Relaxed surfaces of BaCa4Pt2In (C2/m)

Miller indices refer to the conventional cell with roughly a = 11.2 Å, b = 11.4 Å, c = 9.2 Å, beta = 126.1°. A slab's termination, or an adsorbate's site, needn't be the most stable one. Unless it was free, the lattice is the bulk crystal's, which may come from another functional.

A (001) slab with Ba4Ca6Pt4 beyond the crystal's formula (Ba6Ca14In2Pt8), relaxed in r2SCAN:
30
Lattice="8.0097 0 0 -0.1935 8.0074 0 0 0 27.4278" pbc="T T F"
Ba 2.53 2.591 7.783
Ba 5.267 5.396 7.832
Ca 6.654 1.325 8.226
Ca 1.163 6.684 8.226
Pt 1.006 1.031 9.948
Pt 4.976 2.91 9.915
Pt 2.789 5.045 9.915
Pt 6.827 6.994 9.983
Ca 4.028 0.026 10.165
Ca -0.071 4.027 10.165
Ca 6.667 1.388 11.943
Ca 2.547 2.61 11.9
Ca 1.226 6.699 11.943
Ba 5.144 5.27 12.116
In 3.968 0.225 13.714
In 0.129 3.972 13.714
Ba 6.769 6.935 15.312
Ca 1.55 1.587 15.528
Ca 5.44 2.809 15.485
Ca 2.677 5.506 15.485
Ca 4.168 0.17 17.263
Ca 0.069 4.171 17.263
Pt 5.086 5.211 17.444
Pt 7.131 1.287 17.513
Pt 3.091 3.166 17.48
Pt 1.114 7.16 17.513
Ca 5.452 2.873 19.201
Ca 2.74 5.52 19.201
Ba 1.567 1.606 19.645
Ba 6.646 6.808 19.595

A (001) slab with Ba10Ca10Pt8 beyond the crystal's formula (Ba14Ca26In4Pt16), relaxed in r2SCAN:
60
Lattice="11.1898 0 0 0 11.4634 0 0 0 27.4278" pbc="T T F"
Ba 3.656 0.147 7.829
Ba 7.551 0.138 7.816
Ba 9.297 5.585 7.757
Ba 5.511 7.625 7.768
Ba 0.064 9.474 7.766
Ca 0.054 1.972 8.242
Ca 5.537 3.827 8.256
Ca 1.916 5.617 8.269
Pt 1.419 0.003 9.935
Pt 9.799 0.009 9.939
Pt 5.557 1.55 9.947
Pt 7.026 5.729 9.919
Pt 11.175 7.223 9.878
Pt 5.561 9.933 9.857
Pt 11.161 4.212 9.967
Pt 4.169 5.728 10.029
Ca 2.821 8.583 10.146
Ca 8.423 8.581 10.061
Ca 8.43 2.875 10.196
Ca 2.829 2.88 10.265
Ca 9.211 5.76 11.891
Ca 5.663 7.675 11.896
Ca 0.027 9.521 11.898
Ca 3.632 11.437 11.894
Ca 0.044 1.914 11.967
Ca 5.672 3.812 11.967
Ba 7.371 11.433 12.08
Ba 1.74 5.753 12.159
In 2.938 2.676 13.72
In 8.532 3.04 13.717
In 8.523 8.423 13.711
In 2.928 8.787 13.707
Ba 9.684 0.03 15.348
Ba 4.125 5.711 15.268
Ca 2.233 0.026 15.533
Ca 5.839 1.942 15.53
Ca 0.202 3.789 15.532
Ca 7.844 5.703 15.537
Ca 0.193 7.652 15.461
Ca 5.822 9.549 15.461
Ca 3.037 8.584 17.163
Ca 8.625 8.588 17.231
Ca 3.044 2.88 17.282
Ca 8.632 2.882 17.367
Pt 1.696 5.735 17.398
Pt 5.88 4.24 17.549
Pt 10.029 5.734 17.509
Pt 5.894 7.251 17.461
Pt 0.308 9.913 17.481
Pt 4.446 11.46 17.493
Pt 7.256 11.455 17.489
Pt 0.305 1.53 17.571
Ca 3.95 5.846 19.159
Ca 0.329 7.637 19.172
Ca 5.812 9.492 19.186
Ba 2.21 11.316 19.599
Ba 9.504 11.325 19.612
Ba 5.801 1.99 19.662
Ba 0.354 3.838 19.659
Ba 7.759 5.878 19.671

A (001) slab with Ba6Ca4Pt4 beyond the crystal's formula (Ba8Ca12In2Pt8), relaxed in r2SCAN:
30
Lattice="8.0097 0 0 -0.1935 8.0074 0 0 0 27.4278" pbc="T T F"
Ba 6.578 1.38 7.787
Ba 2.607 2.67 7.835
Ba 1.22 6.609 7.787
Ca 5.248 5.377 8.271
Pt 0.986 1.01 9.919
Pt 4.999 2.916 9.912
Pt 2.794 5.068 9.912
Pt 6.836 7.003 10.002
Ca 4.029 0.015 10.172
Ca -0.083 4.028 10.172
Ca 6.668 1.382 11.928
Ca 2.523 2.584 11.886
Ca 1.221 6.699 11.928
Ba 5.126 5.251 12.133
In 3.966 0.227 13.714
In 0.131 3.97 13.714
Ba 6.787 6.953 15.294
Ca 1.574 1.613 15.542
Ca 5.439 2.815 15.5
Ca 2.683 5.505 15.5
Ca 4.18 0.169 17.256
Ca 0.068 4.183 17.256
Pt 5.078 5.202 17.425
Pt 7.107 1.281 17.516
Pt 3.111 3.187 17.509
Pt 1.109 7.136 17.516
Ca 6.665 6.828 19.156
Ba 1.49 1.527 19.592
Ba 5.529 2.818 19.641
Ba 2.683 5.595 19.641

A (001) slab with Ca10Pt4 beyond the crystal's formula (Ba2Ca18In2Pt8), relaxed in r2SCAN:
30
Lattice="8.0097 0 0 -0.1935 8.0074 0 0 0 27.4278" pbc="T T F"
Ca 6.648 1.327 8.168
Ca 2.589 2.652 8.177
Ca 5.198 5.326 8.221
Ca 1.166 6.678 8.168
Pt 0.987 1.011 9.913
Pt 4.98 2.902 9.889
Pt 2.781 5.048 9.889
Pt 6.822 6.989 9.944
Ca 4.024 0.015 10.126
Ca -0.082 4.023 10.126
Ca 6.661 1.384 11.917
Ca 2.526 2.588 11.882
Ca 1.223 6.693 11.917
Ba 5.137 5.262 12.112
In 3.966 0.226 13.714
In 0.131 3.971 13.714
Ba 6.777 6.942 15.316
Ca 1.571 1.609 15.546
Ca 5.445 2.813 15.51
Ca 2.681 5.512 15.51
Ca 4.179 0.174 17.301
Ca 0.073 4.182 17.301
Pt 7.127 1.295 17.539
Pt 3.11 3.186 17.514
Pt 5.091 5.216 17.484
Pt 1.123 7.156 17.539
Ca 6.715 6.879 19.207
Ca 1.508 1.545 19.251
Ca 5.459 2.871 19.26
Ca 2.738 5.527 19.26

A (001) slab with Ba2Ca18Pt8 beyond the crystal's formula (Ba6Ca34In4Pt16), relaxed in r2SCAN:
60
Lattice="8.0097 0 0 0.3869 16.0148 0 0 0 27.4278" pbc="T T F"
Ba 2.783 5.356 7.758
Ca 1.373 1.256 8.183
Ca 5.469 2.606 8.227
Ca 6.839 6.724 8.189
Ca 1.528 9.409 8.189
Ca 5.577 10.692 8.237
Ca 2.983 13.349 8.205
Ca 7.04 14.653 8.189
Pt 3.001 2.935 9.869
Pt 5.181 5.08 9.871
Pt 1.19 7.005 9.898
Pt 3.169 10.972 9.929
Pt 5.372 13.106 9.927
Pt 1.386 14.976 9.947
Pt 7.032 0.988 9.977
Pt 7.203 9.043 9.972
Ca 0.12 3.968 10.115
Ca 4.199 7.999 10.139
Ca 4.427 15.981 10.148
Ca 0.307 12.005 10.179
Ca 1.429 1.314 11.923
Ca 2.726 5.404 11.851
Ca 6.856 6.613 11.901
Ca 1.604 9.314 11.934
Ca 2.927 13.424 11.925
Ca 7.05 14.633 11.956
Ba 5.332 2.743 12.114
Ba 5.525 10.748 12.136
In 0.323 4.027 13.689
In 4.159 7.77 13.692
In 0.519 12.055 13.736
In 4.354 15.798 13.738
Ba 6.968 1.067 15.314
Ba 7.163 9.077 15.292
Ca 2.861 2.496 15.505
Ca 5.637 5.192 15.472
Ca 1.75 6.401 15.502
Ca 3.073 10.511 15.494
Ca 5.831 13.212 15.527
Ca 1.952 14.421 15.577
Ca 4.371 7.82 17.249
Ca 0.25 3.844 17.28
Ca 0.478 11.826 17.289
Ca 4.557 15.857 17.313
Pt 5.268 2.822 17.45
Pt 3.291 4.849 17.481
Pt 7.315 6.719 17.501
Pt 1.508 8.853 17.498
Pt 5.484 10.782 17.456
Pt 3.488 12.82 17.53
Pt 1.289 0.875 17.558
Pt 7.506 14.745 17.557
Ca 6.831 1.204 19.2
Ca 2.917 2.554 19.245
Ca 5.647 5.172 19.239
Ca 1.695 6.476 19.223
Ca 7.11 9.133 19.191
Ca 3.15 10.415 19.239
Ca 5.848 13.101 19.239
Ba 1.894 14.469 19.67

A (001) slab with Ba2Ca8Pt4 beyond the crystal's formula (Ba4Ca16In2Pt8), relaxed in r2SCAN:
30
Lattice="8.0097 0 0 -0.1935 8.0074 0 0 0 27.4278" pbc="T T F"
Ba 2.592 2.655 7.768
Ca 6.649 1.315 8.199
Ca 5.264 5.393 8.237
Ca 1.154 6.679 8.199
Pt 1.003 1.027 9.919
Pt 4.989 2.928 9.894
Pt 2.807 5.058 9.894
Pt 6.834 7.001 9.994
Ca 4.02 0.023 10.147
Ca -0.074 4.02 10.147
Ca 6.661 1.391 11.93
Ca 2.539 2.601 11.882
Ca 1.23 6.693 11.93
Ba 5.139 5.265 12.131
In 3.966 0.227 13.714
In 0.131 3.97 13.714
Ba 6.774 6.94 15.296
Ca 1.558 1.596 15.546
Ca 5.446 2.806 15.498
Ca 2.674 5.512 15.498
Ca 4.171 0.177 17.28
Ca 0.077 4.174 17.28
Pt 5.08 5.204 17.434
Pt 7.118 1.269 17.534
Pt 3.094 3.17 17.509
Pt 1.097 7.147 17.534
Ca 5.458 2.882 19.229
Ca 2.75 5.526 19.229
Ca 6.649 6.812 19.191
Ba 1.505 1.542 19.659

A (001) slab with Ba8Ca2Pt4 beyond the crystal's formula (Ba10Ca10In2Pt8), relaxed in r2SCAN:
30
Lattice="8.0097 0 0 -0.1935 8.0074 0 0 0 27.4278" pbc="T T F"
Ba 6.587 1.385 7.821
Ba 2.543 2.605 7.84
Ba 1.225 6.618 7.821
Ba 5.254 5.383 7.868
Pt 4.978 2.908 9.921
Pt 2.787 5.046 9.921
Pt 0.986 1.01 9.952
Pt 6.834 7.001 9.983
Ca 4.032 0.022 10.182
Ca -0.076 4.031 10.182
Ca 6.67 1.384 11.939
Ca 2.527 2.589 11.907
Ca 1.222 6.702 11.939
Ba 5.134 5.26 12.112
In 3.972 0.221 13.714
In 0.125 3.976 13.714
Ba 6.779 6.945 15.316
Ca 1.57 1.608 15.521
Ca 5.437 2.813 15.489
Ca 2.681 5.503 15.489
Ca 4.173 0.166 17.246
Ca 0.065 4.176 17.246
Pt 5.079 5.203 17.444
Pt 7.129 1.289 17.506
Pt 3.111 3.187 17.476
Pt 1.117 7.158 17.506
Ba 1.554 1.592 19.588
Ba 5.52 2.812 19.607
Ba 2.678 5.586 19.607
Ba 6.659 6.822 19.559

A (001) slab with Ba8In2 beyond the crystal's formula (Ba10Ca8In4Pt4), relaxed in r2SCAN:
26
Lattice="8.0097 0 0 -0.1935 8.0074 0 0 0 26.8317" pbc="T T F"
Ba 5.427 2.187 7.712
Ba 2.056 5.478 7.712
Ba 1.398 1.432 7.822
Ba 6.067 6.216 7.753
In 7.674 3.916 9.774
In 3.73 7.766 9.774
Ba 2.689 2.755 11.289
Ca 6.622 1.269 11.484
Ca 1.109 6.65 11.484
Ca 5.257 5.386 11.561
Ca 4.005 0 13.416
Pt 0.987 1.012 13.406
Pt 5.048 2.891 13.416
Ca -0.097 4.004 13.416
Pt 2.769 5.116 13.416
Pt 6.829 6.996 13.425
Ca 6.708 1.357 15.347
Ca 2.559 2.622 15.271
Ca 1.195 6.739 15.347
Ba 5.127 5.252 15.543
In 4.086 0.241 17.058
In 0.142 4.091 17.058
Ba 6.418 6.575 19.01
Ba 1.749 1.792 19.079
Ba 5.761 2.529 19.119
Ba 2.389 5.82 19.119

A (001) slab with Ba2Ca8Pt4 beyond the crystal's formula (Ba8Ca32In6Pt16), relaxed in r2SCAN:
62
Lattice="8.0097 0 0 0.3869 16.0148 0 0 0 30.6172" pbc="T T F"
In 4.085 0.367 8.218
Ba 2.953 13.348 9.29
Ba 2.808 5.269 9.362
Ca 6.972 14.736 9.738
Ca 1.353 1.339 9.76
Ca 5.551 2.686 9.839
Ca 6.866 6.7 9.802
Ca 1.544 9.318 9.795
Ca 5.652 10.611 9.834
Pt 3.009 2.952 11.534
Pt 5.201 5.102 11.514
Pt 1.218 6.966 11.515
Pt 3.202 10.95 11.476
Pt 5.373 13.065 11.484
Pt 1.349 14.976 11.507
Pt 7.059 1.013 11.633
Pt 7.23 9.017 11.585
Ca 4.395 15.997 11.64
Ca 4.212 7.975 11.738
Ca 0.309 12.012 11.717
Ca 0.159 3.995 11.789
Ca 2.921 13.429 13.449
Ca 1.438 1.308 13.533
Ca 2.75 5.397 13.501
Ca 6.865 6.63 13.534
Ca 1.623 9.33 13.518
Ca 7.026 14.621 13.515
Ba 5.346 2.717 13.727
Ba 5.532 10.75 13.711
In 0.328 4.049 15.327
In 4.158 7.779 15.317
In 0.519 12.046 15.3
In 4.349 15.776 15.29
Ba 6.955 1.093 16.89
Ba 7.155 9.075 16.906
Ca 2.853 2.502 17.084
Ca 5.661 5.204 17.102
Ca 3.054 10.495 17.099
Ca 5.822 13.195 17.083
Ca 1.928 14.428 17.116
Ca 1.757 6.396 17.168
Ca 4.519 15.83 18.828
Ca 4.368 7.813 18.9
Ca 0.465 11.85 18.88
Pt 5.241 2.797 18.985
Ca 0.282 3.828 18.977
Pt 5.457 10.808 19.033
Pt 1.281 0.858 19.083
Pt 3.329 4.849 19.11
Pt 7.314 6.76 19.133
Pt 1.475 8.875 19.141
Pt 3.459 12.859 19.103
Pt 7.486 14.723 19.103
Ca 6.749 1.125 20.778
Ca 7.035 9.214 20.783
Ca 3.133 10.507 20.822
Ca 5.821 13.124 20.815
Ca 2.937 2.471 20.857
Ca 5.715 5.089 20.879
Ba 1.725 6.477 21.327
Ba 1.87 14.556 21.255
In 0.206 3.443 22.399

A (001) slab with Ba4Ca14Pt8 beyond the crystal's formula (Ba8Ca30In4Pt16), relaxed in r2SCAN:
58
Lattice="8.0097 0 0 0.3869 16.0148 0 0 0 27.4278" pbc="T T F"
Ba 2.784 5.382 7.74
Ba 2.788 13.292 7.911
Ca 6.843 6.671 8.148
Ca 1.335 1.387 8.185
Ca 5.436 2.602 8.243
Ca 1.455 9.496 8.342
Ca 7.048 14.622 8.336
Ca 5.881 10.795 8.353
Pt 2.992 3.016 9.897
Pt 5.17 5.065 9.865
Pt 1.198 6.981 9.88
Pt 3.396 10.898 9.907
Pt 5.141 13.193 9.918
Pt 6.996 1.042 10.019
Pt 7.153 8.838 9.995
Pt 1.434 15.206 9.967
Ca 0.1 4.015 10.117
Ca 4.215 8.033 10.085
Ca 4.374 16.006 10.207
Ca 2.702 13.294 11.794
Ca 7.103 14.45 11.842
Ca 2.703 5.446 11.853
Ca 6.837 6.609 11.928
Ca 1.585 9.518 11.864
Ca 1.406 1.382 11.953
Ba 5.74 10.809 12.037
Ba 5.338 2.771 12.156
In 4.143 7.842 13.505
In 4.343 15.722 13.66
In 0.335 4.103 13.768
In 0.534 11.983 13.923
Ba 6.963 1.039 15.272
Ba 6.947 9.016 15.391
Ca 2.885 2.428 15.475
Ca 5.85 13.216 15.5
Ca 5.584 5.375 15.586
Ca 1.975 6.531 15.634
Ca 3.093 10.307 15.564
Ca 1.975 14.379 15.575
Ca 0.304 3.819 17.221
Ca 0.463 11.792 17.343
Ca 4.578 15.81 17.311
Pt 5.304 2.768 17.409
Pt 5.534 10.987 17.433
Pt 1.299 0.794 17.531
Pt 3.243 4.619 17.461
Pt 7.546 6.632 17.51
Pt 1.282 8.927 17.521
Pt 3.48 12.844 17.547
Pt 7.517 14.76 17.562
Ca 5.639 5.203 19.091
Ca 6.806 9.03 19.074
Ca 3.223 10.328 19.086
Ca 6.864 1.208 19.185
Ca 2.955 2.423 19.243
Ca 5.844 13.154 19.279
Ba 1.889 6.533 19.517
Ba 1.893 14.443 19.687

A (001) slab with Ba4Ca16Pt6 beyond the crystal's formula (Ba8Ca32In4Pt14), relaxed in r2SCAN:
58
Lattice="8.0097 0 0 0.3869 16.0148 0 0 0 27.4278" pbc="T T F"
Ba 3.053 13.292 7.698
Ba 2.801 5.335 7.766
Ca 1.336 1.329 8.239
Ca 5.501 2.633 8.222
Ca 6.854 6.681 8.188
Ca 1.547 9.318 8.188
Ca 7.062 14.721 8.249
Ca 5.617 10.592 8.256
Pt 3.027 2.893 9.908
Pt 5.21 5.067 9.903
Pt 1.22 6.964 9.917
Pt 3.129 11.015 9.889
Pt 5.359 13.134 9.896
Pt 7.051 1.016 10.032
Pt 7.211 8.986 9.998
Ca 0.157 4.008 10.15
Ca 4.222 7.943 10.149
Ca 4.162 0.052 10.183
Ca 8.24 11.829 10.189
Ca 2.759 5.389 11.901
Ca 6.884 6.62 11.934
Ca 1.629 9.274 11.939
Ca 2.963 13.365 11.892
Ca 1.426 1.374 11.964
Ca 7.006 14.61 11.974
Ba 5.481 10.712 12.147
Ba 5.381 2.774 12.154
In 0.507 12.063 13.664
In 4.312 15.778 13.666
In 0.366 4.047 13.762
In 4.17 7.762 13.764
Ba 6.919 1.036 15.274
Ba 7.206 9.113 15.281
Ca 2.865 2.436 15.464
Ca 5.681 5.215 15.454
Ca 1.715 6.46 15.536
Ca 3.048 10.551 15.489
Ca 5.804 13.205 15.494
Ca 1.918 14.436 15.527
Ca 0.129 3.759 17.245
Ca 4.447 7.996 17.239
Ca 0.456 11.882 17.279
Ca 4.521 15.817 17.278
Pt 5.249 2.795 17.396
Pt 5.477 10.839 17.43
Pt 1.263 0.917 17.52
Pt 7.329 6.691 17.532
Pt 1.548 8.81 17.539
Pt 3.457 12.861 17.511
Pt 7.477 14.758 17.525
Ca 6.799 1.177 19.205
Ca 2.955 2.481 19.188
Ca 5.625 5.104 19.179
Ca 7.07 9.233 19.172
Ca 3.13 10.507 19.24
Ca 5.833 13.144 19.24
Ba 1.624 6.533 19.73
Ba 1.877 14.49 19.661

A (001) slab with Ba6Ca2In2 beyond the crystal's formula (Ba8Ca10In4Pt4), relaxed in r2SCAN:
26
Lattice="8.0097 0 0 -0.1935 8.0074 0 0 0 26.8317" pbc="T T F"
Ba 5.43 2.238 7.673
Ba 2.106 5.483 7.673
Ba 1.365 1.399 7.829
Ca 6.226 6.379 8.26
In 7.666 3.956 9.759
In 3.77 7.759 9.759
Ba 2.681 2.747 11.263
Ca 6.622 1.274 11.472
Ca 1.113 6.651 11.472
Ca 5.245 5.373 11.609
Ca 4.005 0 13.416
Pt 0.981 1.005 13.385
Pt 5.044 2.894 13.416
Ca -0.097 4.004 13.416
Pt 2.772 5.113 13.416
Pt 6.835 7.002 13.447
Ca 2.572 2.635 15.223
Ca 6.703 1.356 15.359
Ca 1.194 6.734 15.359
Ba 5.135 5.26 15.569
In 4.046 0.248 17.072
In 0.15 4.051 17.072
Ca 1.59 1.629 18.572
Ba 6.451 6.609 19.003
Ba 5.71 2.525 19.159
Ba 2.386 5.769 19.159
